Relaxed structures: I-42d CdGeAs2(101) on Fm-3m Xe(110)

2 cells of CdGeAs2(101) on 3 of Xe(110), with [010] along [001]; the film is strained by +2.7% and +1.9% in the plane and −1.8% along its normal. The learned potential PET-MAD placed the film on the substrate, for up to three pairs of terminations. DFT then relaxed up to 6 Å on each side of the interface, with the rest of the substrate held and the rest of the film rigid, and the same atoms of each slab alone.

The interface (40 As, 20 Cd, 20 Ge and 27 Xe atoms), relaxed in r2SCAN+rVV10:
107
Lattice="0 6.1209 0 -12.9845 0 0 0 0 60.48" pbc="T T F"
Xe -8.677 0.002 7.344
Xe -4.349 0.002 7.344
Xe -0.021 0.002 7.344
Xe -10.845 3.061 9.601
Xe -6.516 3.061 9.601
Xe -2.188 3.061 9.601
Xe -8.683 6.117 11.812
Xe -4.354 6.117 11.812
Xe -0.026 6.117 11.812
Xe -10.82 3.061 14.034
Xe -6.492 3.061 14.034
Xe -2.164 3.061 14.034
Xe -8.656 0 16.198
Xe -4.328 0 16.198
Xe 0 0 16.198
Xe -10.82 3.061 18.362
Xe -6.492 3.061 18.362
Xe -2.164 3.061 18.362
Xe -12.968 0.001 20.432
Xe -8.602 0 20.663
Xe -4.332 6.106 20.674
Xe -10.686 3.08 22.783
Xe -2.177 3.051 22.798
Xe -6.482 2.988 23.113
Xe -12.853 0.029 24.498
Xe -4.282 5.962 25.256
Xe -8.616 6.089 25.808
As -1.75 2.51 27.016
Cd -0.254 4.461 27.499
Cd -3.523 4.039 28.268
As -5.854 2.805 28.523
As -11.939 0.182 28.659
Ge -1.022 1.504 29.112
As -9.611 3.184 29.469
As -3 0.089 29.712
Ge -7.46 4.205 29.675
Ge -4.958 1.403 30.351
Ge -11.473 4.575 30.387
As -6.946 0.03 30.936
As -0.381 3.036 30.946
Cd -9.069 1.568 31.575
Cd -2.455 4.512 31.684
As -4.415 2.793 32.299
As -10.888 5.891 32.345
Cd -12.85 1.45 32.971
Cd -6.358 4.51 32.971
As -8.413 3.001 33.75
As -1.921 6.061 33.75
Ge -3.821 1.453 34.263
Ge -10.313 4.513 34.263
As -5.791 0.116 34.911
As -12.283 3.177 34.911
Ge -7.778 1.451 35.542
Ge -1.285 4.511 35.542
As -3.187 3.011 36.054
As -9.68 6.072 36.054
Cd -11.747 1.435 36.843
Cd -5.255 4.496 36.843
As -7.235 2.825 37.492
As -0.743 5.885 37.492
Cd -2.705 1.45 38.144
Cd -9.197 4.51 38.144
As -11.253 3.001 38.923
As -4.761 6.061 38.923
Ge -6.66 1.453 39.435
Ge -0.168 4.513 39.435
As -8.63 0.116 40.084
As -2.138 3.177 40.084
Ge -10.617 1.451 40.715
Ge -4.125 4.511 40.715
As -6.027 3.011 41.227
As -12.519 6.072 41.227
Cd -1.602 1.435 42.016
Cd -8.095 4.496 42.016
As -10.075 2.825 42.665
As -3.583 5.885 42.665
Cd -5.544 1.45 43.317
Cd -12.037 4.51 43.317
As -1.108 3.001 44.095
As -7.6 6.061 44.095
Ge -9.5 1.453 44.608
Ge -3.008 4.513 44.608
As -11.47 0.116 45.257
As -4.978 3.177 45.257
Ge -0.472 1.451 45.888
Ge -6.964 4.511 45.888
As -8.866 3.011 46.399
As -2.374 6.072 46.399
Cd -4.442 1.435 47.189
Cd -10.934 4.496 47.189
As -12.884 2.829 47.816
As -6.381 5.853 47.853
Cd -8.348 1.44 48.456
Cd -1.723 4.625 48.568
As -3.832 3.066 49.194
As -10.421 6.092 49.207
Ge -12.318 1.508 49.781
Ge -5.806 4.45 49.802
As -7.788 3.15 50.412
Ge -3.327 1.129 50.489
As -1.183 0.11 50.692
Ge -9.778 4.559 51.044
As -11.827 3.225 51.523
As -4.929 5.856 51.633
Cd -7.25 0.979 51.851
Cd -10.495 1.385 52.646
As -8.998 5.554 53.128

The strained slab of I-42d CdGeAs2(101) alone (40 As, 20 Cd and 20 Ge atoms), relaxed in r2SCAN+rVV10:
80
Lattice="0 6.1209 0 -12.9845 0 0 0 0 40.32" pbc="T T F"
As -1.764 2.482 7.084
Cd -0.276 4.442 7.569
Cd -3.512 4.013 8.375
As -5.848 2.795 8.627
As -11.948 0.166 8.712
Ge -1.019 1.497 9.185
As -9.602 3.178 9.558
As -2.997 0.083 9.791
Ge -7.452 4.192 9.781
Ge -4.955 1.394 10.445
Ge -11.471 4.566 10.453
As -6.946 0.026 11.026
As -0.375 3.028 11.021
Cd -9.071 1.562 11.662
Cd -2.445 4.505 11.764
As -4.407 2.789 12.385
As -10.892 5.883 12.417
Cd -12.845 1.446 13.053
Cd -6.353 4.506 13.053
As -8.409 2.997 13.832
As -1.917 6.057 13.832
Ge -3.816 1.449 14.344
Ge -10.309 4.509 14.344
As -5.786 0.112 14.993
As -12.278 3.173 14.993
Ge -7.773 1.447 15.624
Ge -1.281 4.507 15.624
As -3.183 3.007 16.136
As -9.675 6.067 16.136
Cd -11.743 1.432 16.925
Cd -5.25 4.492 16.925
As -7.231 2.821 17.574
As -0.739 5.881 17.574
Cd -2.7 1.446 18.226
Cd -9.193 4.506 18.226
As -11.248 2.997 19.005
As -4.756 6.057 19.005
Ge -6.656 1.449 19.517
Ge -0.164 4.509 19.517
As -8.626 0.112 20.166
As -2.133 3.173 20.166
Ge -10.612 1.447 20.797
Ge -4.12 4.507 20.797
As -6.022 3.007 21.308
As -12.514 6.067 21.308
Cd -1.598 1.432 22.098
Cd -8.09 4.492 22.098
As -10.07 2.821 22.747
As -3.578 5.881 22.747
Cd -5.54 1.446 23.398
Cd -12.032 4.506 23.398
As -1.103 2.997 24.177
As -7.595 6.057 24.177
Ge -9.495 1.449 24.69
Ge -3.003 4.509 24.69
As -11.465 0.112 25.338
As -4.973 3.173 25.338
Ge -0.467 1.447 25.969
Ge -6.96 4.507 25.969
As -8.862 3.007 26.481
As -2.369 6.067 26.481
Cd -4.437 1.432 27.27
Cd -10.929 4.492 27.27
As -12.879 2.825 27.897
As -6.376 5.849 27.935
Cd -8.343 1.435 28.538
Cd -1.719 4.621 28.649
As -3.827 3.062 29.276
As -10.416 6.088 29.289
Ge -12.313 1.504 29.863
Ge -5.801 4.446 29.883
As -7.783 3.146 30.494
Ge -3.323 1.126 30.571
As -1.178 0.106 30.774
Ge -9.773 4.555 31.126
As -11.822 3.221 31.604
As -4.925 5.852 31.714
Cd -7.246 0.975 31.933
Cd -10.49 1.381 32.728
As -8.993 5.551 33.209
